Relaxed surfaces of Sc2Ni2In (P4/mbm)

Miller indices refer to the conventional cell with roughly a = 7.1 Å, c = 3.3 Å. A slab's termination, or an adsorbate's site, needn't be the most stable one. Unless it was free, the lattice is the bulk crystal's, which may come from another functional.

A (201) slab (6 In, 12 Ni and 12 Sc atoms), relaxed in RPBE:
30
Lattice="7.2712 0 0 0 9.9216 0 0 0 21.0642" pbc="T T F"
Ni 4.689 4.108 7.74
Ni 6.218 9.069 7.74
Sc 4.817 1.401 7.763
Sc 6.089 6.362 7.763
In 0.022 3.394 7.968
In 3.614 8.355 7.968
Sc 1.239 0.511 8.556
Ni 2.708 2.814 8.584
Sc 2.397 5.472 8.556
Ni 0.927 7.775 8.584
Ni 6.355 1.382 9.821
Ni 4.552 6.343 9.821
Sc 4.866 3.683 10.188
Sc 6.041 8.644 10.188
In 3.636 0.78 10.532
In 0 5.741 10.532
Sc 1.23 2.839 10.877
Sc 2.405 7.799 10.877
Ni 0.916 0.178 11.244
Ni 2.72 5.139 11.244
Sc 6.032 1.049 12.509
Ni 6.344 3.707 12.481
Sc 4.875 6.01 12.509
Ni 4.563 8.668 12.481
In 3.657 3.127 13.096
In 7.249 8.088 13.096
Sc 2.454 0.159 13.301
Ni 1.054 2.414 13.324
Sc 1.182 5.12 13.301
Ni 2.582 7.374 13.324

A (201) slab with H added as an adsorbate (1 H, 6 In, 12 Ni and 12 Sc atoms), relaxed in RPBE with the first 16 atoms held:
31
Lattice="7.2712 0 0 0 9.9216 0 0 0 21.0642" pbc="T T F"
Sc 4.817 1.401 6.513
Ni 4.689 4.108 6.49
Sc 6.089 6.362 6.513
Ni 6.218 9.069 6.49
In 0.022 3.394 6.718
In 3.614 8.355 6.718
Sc 1.239 0.511 7.306
Ni 2.708 2.814 7.334
Sc 2.397 5.472 7.306
Ni 0.927 7.775 7.334
Ni 6.355 1.382 8.571
Ni 4.552 6.343 8.571
Sc 4.866 3.683 8.938
Sc 6.041 8.644 8.938
In 3.636 0.78 9.282
In 0 5.741 9.282
Sc 1.23 2.834 9.635
Sc 2.414 7.804 9.621
Ni 0.931 0.186 9.977
Ni 2.704 5.151 10
Ni 6.329 3.712 11.227
Sc 6.038 1.043 11.25
Sc 4.866 6.023 11.256
Ni 4.583 8.677 11.315
In 7.264 8.077 11.816
In 3.649 3.142 11.852
Sc 2.443 0.164 12.044
Ni 1.047 2.406 12.086
Sc 1.139 5.102 12.053
Ni 2.539 7.393 12.111
H 4.087 7.672 12.574

A (201) slab with H added as an adsorbate (1 H, 6 In, 12 Ni and 12 Sc atoms), relaxed in RPBE with the first 16 atoms held:
31
Lattice="7.2712 0 0 0 9.9216 0 0 0 21.0642" pbc="T T F"
Sc 4.817 1.401 6.513
Ni 4.689 4.108 6.49
Sc 6.089 6.362 6.513
Ni 6.218 9.069 6.49
In 0.022 3.394 6.718
In 3.614 8.355 6.718
Sc 1.239 0.511 7.306
Ni 2.708 2.814 7.334
Sc 2.397 5.472 7.306
Ni 0.927 7.775 7.334
Ni 6.355 1.382 8.571
Ni 4.552 6.343 8.571
Sc 4.866 3.683 8.938
Sc 6.041 8.644 8.938
In 3.636 0.78 9.282
In 0 5.741 9.282
Sc 1.207 2.83 9.65
Sc 2.413 7.78 9.624
Ni 0.926 0.133 9.889
Ni 2.723 5.133 9.959
Ni 6.315 3.688 11.182
Ni 4.55 8.649 11.22
Sc 4.86 5.991 11.258
Sc 6.097 1.003 11.355
In 3.616 3.089 11.815
In 7.227 8.002 11.814
Sc 2.304 0.149 12.045
Sc 1.174 5.064 12.027
Ni 2.583 7.366 12.069
Ni 1.001 2.359 12.196
H 0.439 0.961 12.882

A (201) slab (10 In, 20 Ni and 20 Sc atoms), relaxed in r2SCAN:
50
Lattice="7.1433 0 0 0 9.7391 0 0 0 25.8027" pbc="T T F"
Sc 4.721 1.35 7.735
Sc 5.994 6.22 7.735
Ni 4.618 4.006 7.751
Ni 6.097 8.876 7.751
In 0.03 3.32 8.003
In 3.542 8.189 8.003
Sc 1.235 0.5 8.474
Sc 2.337 5.369 8.474
Ni 2.664 2.763 8.598
Ni 0.908 7.632 8.598
Ni 6.255 1.323 9.729
Ni 4.46 6.192 9.729
Sc 4.791 3.571 10.134
Sc 5.924 8.44 10.134
In 3.564 0.741 10.483
In 0.008 5.61 10.483
Sc 1.223 2.739 10.854
Sc 2.348 7.608 10.854
Ni 0.895 0.094 11.046
Ni 2.677 4.964 11.046
Ni 6.275 3.656 12.337
Ni 4.44 8.526 12.337
Sc 5.934 0.988 12.491
Sc 4.781 5.858 12.491
In 3.572 3.005 12.901
In 0 7.874 12.901
Sc 2.362 0.152 13.312
Sc 1.209 5.021 13.312
Ni 0.868 2.354 13.466
Ni 2.704 7.223 13.466
Ni 4.467 1.046 14.757
Ni 6.248 5.916 14.757
Sc 5.92 3.271 14.949
Sc 4.795 8.14 14.949
In 7.135 0.4 15.32
In 3.58 5.269 15.32
Sc 2.353 2.439 15.669
Sc 1.219 7.308 15.669
Ni 0.888 4.687 16.073
Ni 2.683 9.556 16.073
Ni 4.479 3.247 17.205
Ni 6.236 8.117 17.205
Sc 4.807 0.64 17.329
Sc 5.908 5.51 17.329
In 7.114 2.69 17.8
In 3.601 7.559 17.8
Ni 2.526 2.003 18.052
Sc 2.422 4.66 18.067
Ni 1.046 6.873 18.052
Sc 1.149 9.529 18.067

A (211) slab (20 In, 40 Ni and 40 Sc atoms), relaxed in r2SCAN:
100
Lattice="9.7391 0 0 4.4997 15.0892 0 0 0 26.3931" pbc="T T F"
In 0.955 0.389 7.633
Sc 10.316 6.89 8.332
Sc 12.48 14.402 8.339
In 8.192 4.549 8.534
Ni 7.668 7.185 8.541
In 10.43 12.083 8.518
Ni 9.882 14.729 8.521
Sc 1.275 3.332 8.628
Ni 3.944 3.571 8.592
Sc 5.325 5.796 8.645
Ni 6.162 11.071 8.594
Sc 7.578 13.324 8.582
Sc 3.53 10.857 8.68
Ni 8.85 1.879 8.807
Ni 4.966 13.157 8.862
Sc 6.186 2.198 9.026
Ni 2.669 5.515 9.041
Ni 11.018 9.502 8.963
Sc 8.426 9.709 9.042
In 3.315 1.141 9.568
In 5.564 8.68 9.609
Ni 7.551 0.541 10.509
Ni 6.213 4.276 10.511
Sc 2.74 7.71 10.503
Ni 9.804 8.045 10.538
Ni 8.46 11.821 10.488
Sc 0.433 0.131 10.586
In 10.457 5.334 10.938
Sc 7.593 6.613 10.907
In 12.718 12.866 10.93
Sc 9.864 14.153 10.885
Sc 3.59 4.026 10.99
Sc 5.834 11.608 10.955
Ni 1.364 2.577 11.069
Ni 4.927 6.369 11.113
Ni 3.622 10.125 11.1
Ni 7.199 13.914 11.094
Sc 8.458 2.96 11.268
Sc 10.704 10.52 11.291
In 5.651 1.951 12.075
In 7.88 9.509 12.075
Sc 2.766 0.938 12.777
Sc 5.004 8.488 12.791
Ni 12.077 8.876 12.835
Ni 9.849 1.347 12.871
Ni 8.524 5.073 12.91
Ni 10.77 12.616 12.929
Sc 5.873 4.843 13.194
In 3.005 6.116 13.197
Sc 9.876 7.389 13.199
Sc 8.107 12.41 13.191
In 5.255 13.661 13.197
Sc 12.142 14.911 13.202
Ni 7.224 7.159 13.483
Ni 5.9 10.885 13.522
Ni 9.478 14.705 13.464
Ni 3.671 3.356 13.558
Sc 10.745 3.744 13.602
Sc 12.983 11.294 13.616
In 7.869 2.723 14.318
In 10.098 10.281 14.318
Sc 5.045 1.712 15.102
Sc 7.29 9.272 15.125
Ni 2.388 2.107 15.293
Ni 10.821 5.863 15.28
Ni 4.646 9.655 15.324
Ni 13.05 13.407 15.299
Sc 9.914 0.623 15.438
Sc 12.159 8.206 15.403
Sc 8.156 5.619 15.486
In 5.292 6.898 15.455
Sc 10.384 13.169 15.508
In 7.53 14.456 15.463
Sc 5.577 12.101 15.807
Ni 7.289 0.411 15.906
Ni 5.945 4.187 15.855
Sc 3.269 4.522 15.89
Ni 9.535 7.955 15.882
Ni 8.198 11.691 15.884
In 10.185 3.551 16.784
In 12.434 11.09 16.825
Sc 7.323 2.523 17.351
Ni 4.731 2.73 17.43
Ni 3.341 6.717 17.352
Sc 9.563 10.034 17.367
Ni 5.543 14.164 17.531
Ni 6.899 10.353 17.586
Sc 2.48 1.375 17.713
Sc 10.424 6.436 17.748
Ni 9.587 1.16 17.799
Ni 11.804 8.66 17.801
Sc 4.735 8.9 17.765
Sc 12.67 13.997 17.811
In 5.319 0.149 17.875
Ni 8.081 5.047 17.852
In 7.557 7.683 17.859
Ni 10.366 12.592 17.872
Sc 5.433 5.342 18.061
Sc 7.769 12.919 18.054
In 5.055 11.843 18.76

A (310) slab (10 In, 20 Ni and 20 Sc atoms), relaxed in r2SCAN:
50
Lattice="3.3099 0 0 0 22.5892 0 0 0 25.0857" pbc="T T F"
Ni 1.655 20.363 7.535
Sc 0 13.016 7.774
Sc 0 9.322 7.863
In 1.655 4.588 8.015
In 1.655 15.761 8.022
Ni 1.655 1.912 8.106
Ni 1.655 7.248 8.163
Sc 0 18.528 8.423
Sc 0 22.286 8.36
Ni 1.655 11.174 8.597
Ni 1.655 13.497 9.654
Sc 0 2.638 9.926
Sc 0 6.49 9.987
Ni 1.655 17.537 10.115
Ni 1.655 0.562 10.184
In 1.655 20.391 10.261
In 1.655 9.048 10.416
Sc 0 11.649 10.731
Sc 0 15.391 10.658
Ni 1.655 4.548 10.837
Ni 1.655 6.751 12.025
Sc 0 18.49 12.065
Sc 0 22.254 12.113
Ni 1.655 16.414 12.409
In 1.655 2.259 12.543
In 1.655 13.554 12.543
Ni 1.655 10.693 12.677
Sc 0 4.853 12.973
Sc 0 8.617 13.021
Ni 1.655 20.356 13.06
Ni 1.655 22.559 14.248
Sc 0 11.716 14.427
Sc 0 15.458 14.355
In 1.655 18.059 14.67
In 1.655 6.716 14.824
Ni 1.655 3.956 14.901
Ni 1.655 9.57 14.971
Sc 0 20.617 15.099
Sc 0 1.88 15.159
Ni 1.655 13.61 15.432
Ni 1.655 15.933 16.488
Sc 0 4.821 16.726
Sc 0 8.579 16.663
Ni 1.655 19.859 16.922
Ni 1.655 2.606 16.98
In 1.655 11.346 17.063
In 1.655 22.519 17.071
Sc 0 17.785 17.223
Sc 0 14.091 17.311
Ni 1.655 6.744 17.551

A (110) slab (6 In, 12 Ni and 12 Sc atoms), relaxed in r2SCAN with the first 13 atoms held:
30
Lattice="3.3099 0 0 0 10.1022 0 0 0 29.2509" pbc="T T F"
Sc 0 7.577 11.699
In 1.655 0 12.501
In 1.655 5.051 12.501
Sc 0 2.526 13.304
Ni 1.655 7.577 13.787
Ni 1.655 1.286 15.027
Ni 1.655 3.765 15.027
Sc 0 5.854 15.027
Sc 0 9.3 15.027
Ni 1.655 7.577 16.266
Sc 0 2.526 16.75
In 1.655 0 17.552
In 1.655 5.051 17.552
In 1.655 0.097 7.544
In 1.655 4.954 7.544
Sc 0 7.577 8.328
Ni 1.655 2.526 8.618
Ni 1.655 6.338 9.933
Ni 1.655 8.815 9.933
Sc 0 0.889 10.012
Sc 0 4.162 10.012
Ni 1.655 2.526 11.217
Sc 0 7.577 18.331
Ni 1.655 2.526 18.836
Sc 0 0.828 20.121
Sc 0 4.223 20.121
Ni 1.655 6.317 20.056
Ni 1.655 8.836 20.056
Ni 1.655 2.526 21.249
Sc 0 7.577 21.497

A (211) slab (10 In, 20 Ni and 20 Sc atoms), relaxed in r2SCAN with the first 17 atoms held:
50
Lattice="7.8729 0 0 -2.7831 9.3329 0 0 0 25.6358" pbc="T T F"
In 4.394 4.832 11.29
Sc 6.195 2.394 12.047
Ni 3.798 9.065 12.136
Ni 0.557 6.706 12.157
In 1.153 1.132 12.439
Sc -2.04 7.368 12.412
Sc 1.563 4.229 12.466
Ni 3.599 2.532 12.742
Ni -1.034 4.89 12.721
Sc 1.201 9.203 12.831
In 3.002 6.765 13.589
Sc 4.804 4.327 14.346
Ni 5.189 1.664 14.435
Ni -0.834 8.639 14.456
In -0.238 3.065 14.738
Sc 4.442 9.3 14.711
Sc 0.172 6.162 14.765
Sc -1.679 7.926 7.558
Ni 3.361 2.731 7.803
Ni -1.204 5.306 7.774
In 1.165 6.541 7.756
Sc 4.376 0.265 7.924
Sc 0.802 3.432 7.878
Ni 3.485 7.823 8.196
Ni 1.863 0.966 8.266
Sc 4.018 5.293 8.263
In 5.833 2.86 8.85
Ni 2 4.734 9.738
Sc 7.579 0.423 9.752
Ni 5.239 7.088 9.752
Sc -0.624 5.383 10.138
Sc 2.978 2.289 10.206
In -0.224 8.485 10.167
Ni 5.009 0.574 10.358
Ni 0.373 2.911 10.351
Sc 2.618 7.257 10.544
Sc 2.58 1.863 15.046
Ni 2.221 4.498 15.132
Ni 5.418 6.835 15.109
In 1.571 8.73 16.032
Sc 3.404 6.294 16.6
Ni 0.606 1.258 16.784
Ni 3.852 3.647 16.831
Sc 5.851 1.971 16.948
Sc -1.273 8.124 17.008
In 6.208 5.034 17.104
Ni 0.726 6.328 17.124
Ni 4.057 8.848 17.083
Sc 1.158 3.743 17.31
In 2.97 1.439 17.994

A (100) slab (4 In, 8 Ni and 8 Sc atoms), relaxed in r2SCAN:
20
Lattice="3.3099 0 0 0 7.1433 0 0 0 28.0518" pbc="T T F"
Sc 0 6.142 7.619
Ni 1.655 1 7.919
In 1.655 3.581 8.611
Ni 1.655 6.202 9.506
Sc 0 1.176 9.935
Sc 0 4.75 11.054
Ni 1.655 2.659 11.315
In 1.655 7.093 12.257
Ni 1.655 4.386 13.104
Sc 0 2.296 13.463
Sc 0 5.868 14.589
Ni 1.655 0.815 14.948
In 1.655 3.522 15.795
Ni 1.655 6.231 16.737
Sc 0 1.179 16.997
Sc 0 4.748 18.116
Ni 1.655 2.631 18.546
In 1.655 0.01 19.441
Ni 1.655 4.572 20.133
Sc 0 2.571 20.433

A (110) slab (6 In, 12 Ni and 12 Sc atoms), relaxed in r2SCAN:
30
Lattice="3.3099 0 0 0 10.1022 0 0 0 30.0533" pbc="T T F"
In 1.655 10.057 7.517
Sc 0 2.545 8.441
Ni 1.655 7.737 8.724
Sc 0 5.879 9.824
Ni 1.655 1.276 9.937
Ni 1.655 3.792 9.975
Sc 0 9.211 10.059
Ni 1.655 7.49 11.19
Sc 0 2.511 11.695
In 1.655 5.065 12.458
In 1.655 10.084 12.525
Sc 0 7.567 13.305
Ni 1.655 2.549 13.779
Sc 0 0.811 15.027
Sc 0 4.257 15.027
Ni 1.655 6.321 15.027
Ni 1.655 8.819 15.027
Ni 1.655 2.549 16.275
Sc 0 7.567 16.748
In 1.655 10.084 17.528
In 1.655 5.065 17.595
Sc 0 2.511 18.359
Ni 1.655 7.49 18.863
Sc 0 9.211 19.994
Ni 1.655 1.276 20.116
Ni 1.655 3.792 20.078
Sc 0 5.879 20.23
Ni 1.655 7.737 21.329
Sc 0 2.545 21.612
In 1.655 10.057 22.536

A (210) slab (16 In, 32 Ni and 32 Sc atoms), relaxed in r2SCAN:
80
Lattice="3.3099 0 0 0 31.9459 0 0 0 27.6784" pbc="T T F"
In 1.655 30.265 7.479
Ni 1.655 7.615 7.931
Ni 1.655 11.487 7.936
Ni 1.655 23.592 7.947
Ni 1.655 27.655 7.935
Sc 0 25.576 8.527
Sc 0 9.549 8.615
Sc 0 0.549 9.053
In 1.655 3.27 9.095
In 1.655 19.197 9.099
Sc 0 21.935 9.129
Sc 0 5.991 9.156
Sc 0 16.473 9.188
Sc 0 12.832 9.511
Sc 0 28.706 9.626
Ni 1.655 10.813 10.24
Ni 1.655 26.719 10.224
Ni 1.655 30.793 10.189
Ni 1.655 14.786 10.254
In 1.655 8.037 10.728
In 1.655 24.006 10.685
Ni 1.655 1.207 10.947
Ni 1.655 5.242 10.987
Ni 1.655 17.189 11.003
Ni 1.655 21.205 10.966
Sc 0 3.179 11.746
Sc 0 19.166 11.77
Sc 0 10.161 12.213
In 1.655 12.791 12.204
Sc 0 26.117 12.222
In 1.655 28.765 12.248
Sc 0 31.432 12.249
Sc 0 15.452 12.285
Sc 0 6.427 12.79
Sc 0 22.398 12.764
Ni 1.655 4.428 13.396
Ni 1.655 20.4 13.403
Ni 1.655 8.393 13.488
Ni 1.655 24.373 13.468
In 1.655 1.591 13.82
In 1.655 17.577 13.858
Ni 1.655 10.775 14.191
Ni 1.655 26.741 14.21
Ni 1.655 14.739 14.282
Ni 1.655 30.713 14.275
Sc 0 12.74 14.888
Sc 0 28.716 14.914
Sc 0 3.716 15.393
Sc 0 19.682 15.429
In 1.655 22.349 15.431
In 1.655 6.377 15.474
Sc 0 9.007 15.466
Sc 0 24.996 15.457
Sc 0 0.002 15.908
Sc 0 15.989 15.933
Ni 1.655 1.978 16.676
Ni 1.655 13.926 16.692
Ni 1.655 17.96 16.731
Ni 1.655 29.908 16.713
In 1.655 11.131 16.95
In 1.655 27.108 16.993
Ni 1.655 4.381 17.424
Ni 1.655 8.355 17.438
Ni 1.655 20.321 17.489
Ni 1.655 24.395 17.454
Sc 0 22.407 18.052
Sc 0 6.336 18.167
Sc 0 2.694 18.49
Sc 0 13.177 18.522
Sc 0 29.178 18.55
In 1.655 15.898 18.583
Sc 0 18.618 18.625
In 1.655 31.916 18.579
Sc 0 9.619 19.064
Sc 0 25.538 19.151
Ni 1.655 7.681 19.742
Ni 1.655 11.552 19.748
Ni 1.655 23.458 19.744
Ni 1.655 27.521 19.731
In 1.655 20.848 20.199

A (210) slab (8 In, 16 Ni and 16 Sc atoms), relaxed in r2SCAN with the first 15 atoms held:
40
Lattice="3.3099 0 0 0 15.973 0 0 0 27.2863" pbc="T T F"
Sc 0 3.157 11.697
Sc 0 10.129 12.204
In 1.655 12.778 12.242
Sc 0 15.428 12.279
Sc 0 6.427 12.787
Ni 1.655 4.4 13.418
Ni 1.655 8.408 13.447
In 1.655 1.597 13.839
Ni 1.655 10.76 14.231
Ni 1.655 14.768 14.26
Sc 0 12.741 14.892
Sc 0 3.739 15.399
In 1.655 6.389 15.436
Sc 0 9.039 15.474
Sc 0 0.037 15.981
In 1.655 14.285 7.488
Ni 1.655 7.596 7.94
Ni 1.655 11.672 7.932
Sc 0 9.583 8.522
Sc 0 0.533 9.063
In 1.655 3.248 9.072
Sc 0 5.956 9.135
Sc 0 12.717 9.626
Ni 1.655 10.728 10.214
Ni 1.655 14.807 10.197
In 1.655 8.019 10.685
Ni 1.655 1.186 10.956
Ni 1.655 5.23 10.99
Ni 1.655 2.004 16.697
Ni 1.655 13.969 16.698
In 1.655 11.162 16.966
Ni 1.655 4.405 17.424
Ni 1.655 8.369 17.434
Sc 0 6.362 18.143
Sc 0 2.724 18.507
Sc 0 13.223 18.524
In 1.655 15.963 18.628
Sc 0 9.636 19.07
Ni 1.655 7.697 19.737
Ni 1.655 11.58 19.737

A (111) slab (16 In, 32 Ni and 32 Sc atoms), relaxed in r2SCAN:
80
Lattice="7.8729 0 0 -2.7831 15.4979 0 0 0 25.9739" pbc="T T F"
Ni -0.827 9.084 7.77
Ni 0.673 10.86 7.774
Sc -1.882 11.515 8.02
Sc 7.168 3.821 8.056
Ni 5.256 5.435 8.351
Ni 3.924 13.233 8.414
In -0.175 6.743 8.71
In 4.405 2.829 8.774
Sc 4.92 8.113 8.835
In 3.067 10.649 8.755
In -1.589 14.52 8.803
Sc 6.225 0.307 8.932
Sc 2.645 5.415 8.911
Sc 1.212 13.128 8.863
Ni 2.228 8.044 9.318
Ni 3.592 0.261 9.418
Sc 1.602 1.946 9.845
Sc 0.229 9.691 9.913
Ni 6.873 2.487 10.125
Ni 0.604 4.416 10.097
Ni 5.486 10.233 10.161
Ni -0.758 12.166 10.202
Sc 5.835 4.993 10.678
Sc 4.496 12.711 10.719
Ni 3.804 6.721 10.763
Ni 2.427 14.406 10.798
Sc 1.236 6.653 11.545
In 7.654 0.179 11.607
Sc 4.79 1.464 11.574
In 3.006 4.057 11.594
In 6.244 7.939 11.63
Sc 3.417 9.254 11.565
In 1.642 11.825 11.647
Sc -0.155 14.379 11.586
Ni 2.209 1.442 12.293
Ni 0.802 9.208 12.397
Sc 0.153 3.155 12.526
Sc -1.238 10.915 12.569
Ni -0.799 5.618 12.942
Ni 5.433 3.666 12.95
Ni 4.021 11.443 13.032
Ni -2.212 13.394 13.023
Sc 4.46 6.145 13.405
Sc 3.069 13.906 13.447
Ni 2.42 7.852 13.577
Ni 3.796 0.12 13.681
In 1.58 5.235 14.327
In 4.851 9.122 14.344
Sc 1.215 0.099 14.4
In 6.224 1.383 14.367
Sc 3.376 2.681 14.388
Sc -0.195 7.807 14.409
Sc 1.985 10.407 14.429
In 0.215 13.004 14.38
Ni 0.795 2.654 15.176
Ni -0.582 10.34 15.211
Sc 6.599 4.35 15.255
Sc 5.26 12.067 15.296
Ni 3.98 4.895 15.772
Ni 5.609 6.828 15.813
Ni 4.222 14.573 15.849
Ni 2.618 12.644 15.877
Sc 2.993 7.37 16.061
Sc 1.619 15.114 16.129
Ni 2.413 1.301 16.556
Ni 0.993 9.017 16.656
Sc -0.22 1.255 17.041
Sc 2.01 3.932 17.111
Sc 6.174 8.948 17.139
Sc 0.577 11.645 17.063
In 4.811 2.54 17.171
In 0.155 6.411 17.219
In -1.183 14.231 17.2
In 3.397 10.317 17.264
Ni 7.17 3.827 17.56
Ni -2.034 11.626 17.622
Sc 3.926 13.24 17.917
Sc 5.104 5.545 17.954
Ni 2.549 6.2 18.2
Ni 4.049 7.977 18.204

A (320) slab (12 In, 24 Ni and 24 Sc atoms), relaxed in r2SCAN with the first 25 atoms held:
60
Lattice="3.3099 0 0 0 25.7556 0 0 0 28.0029" pbc="T T F"
Sc 0 7.633 11.75
Sc 0 0.653 12.111
Ni 1.655 9.681 12.16
Ni 1.655 16.093 12.178
In 1.655 23.774 12.403
Ni 1.655 5.7 12.628
Ni 1.655 12.112 12.646
Sc 0 21.141 12.695
Sc 0 14.16 13.056
In 1.655 2.972 13.394
Sc 0 17.539 13.732
Sc 0 10.559 14.093
Ni 1.655 19.587 14.141
Ni 1.655 0.243 14.159
In 1.655 7.925 14.384
Ni 1.655 15.606 14.609
Ni 1.655 22.018 14.627
Sc 0 5.291 14.676
Sc 0 24.066 15.037
In 1.655 12.878 15.375
Sc 0 1.69 15.713
Ni 1.655 3.737 16.122
Ni 1.655 10.149 16.14
Sc 0 20.465 16.074
In 1.655 17.831 16.365
In 1.655 24.714 7.506
Ni 1.655 22.164 8.254
Ni 1.655 18.077 8.816
Sc 0 1.322 8.927
Sc 0 20.142 9.11
In 1.655 8.892 9.455
Sc 0 23.39 9.807
Ni 1.655 25.54 10.143
Ni 1.655 6.353 10.236
Sc 0 16.602 10.219
In 1.655 13.914 10.441
Ni 1.655 21.488 10.64
Ni 1.655 2.252 10.677
Sc 0 11.249 10.81
Sc 0 4.331 11.014
In 1.655 18.861 11.454
Ni 1.655 6.223 16.625
Sc 0 15.193 16.666
Ni 1.655 25.515 16.679
Sc 0 8.256 17.135
In 1.655 22.76 17.291
Sc 0 11.551 17.621
Sc 0 4.675 17.871
Ni 1.655 20.044 18.104
Ni 1.655 13.635 18.159
In 1.655 1.988 18.338
Ni 1.655 9.816 18.611
Ni 1.655 16.109 18.586
Sc 0 25.005 18.578
Sc 0 18.137 19.051
Sc 0 21.506 19.569
Sc 0 14.599 19.862
Ni 1.655 23.525 19.982
In 1.655 11.856 20.265
Ni 1.655 19.667 20.47

A (001) slab (8 In, 16 Ni and 16 Sc atoms), relaxed in r2SCAN with the first 20 atoms held:
40
Lattice="7.1433 0 0 0 7.1433 0 0 0 26.4848" pbc="T T F"
Sc 2.353 1.218 10.76
Sc 5.925 2.353 10.76
Sc 1.218 4.79 10.76
Sc 4.79 5.925 10.76
In 0 0 12.415
Ni 4.448 0.877 12.415
Ni 0.877 2.695 12.415
In 3.572 3.572 12.415
Ni 6.267 4.448 12.415
Ni 2.695 6.267 12.415
Sc 2.353 1.218 14.07
Sc 5.925 2.353 14.07
Sc 1.218 4.79 14.07
Sc 4.79 5.925 14.07
In 0 0 15.725
Ni 4.448 0.877 15.725
Ni 0.877 2.695 15.725
In 3.572 3.572 15.725
Ni 6.267 4.448 15.725
Ni 2.695 6.267 15.725
Sc 2.347 1.224 7.562
Sc 5.919 2.347 7.562
Sc 1.224 4.796 7.562
Sc 4.796 5.919 7.562
In 0 0 9.045
Ni 4.452 0.881 8.98
Ni 0.881 2.691 8.98
In 3.572 3.572 9.045
Ni 6.263 4.452 8.98
Ni 2.691 6.263 8.98
Sc 2.365 1.207 17.393
Sc 5.937 2.365 17.393
Sc 1.207 4.778 17.393
Sc 4.778 5.937 17.393
Ni 4.461 0.89 18.937
Ni 0.89 2.682 18.937
Ni 6.254 4.461 18.937
Ni 2.682 6.254 18.937
In 0 0 19.093
In 3.572 3.572 19.093
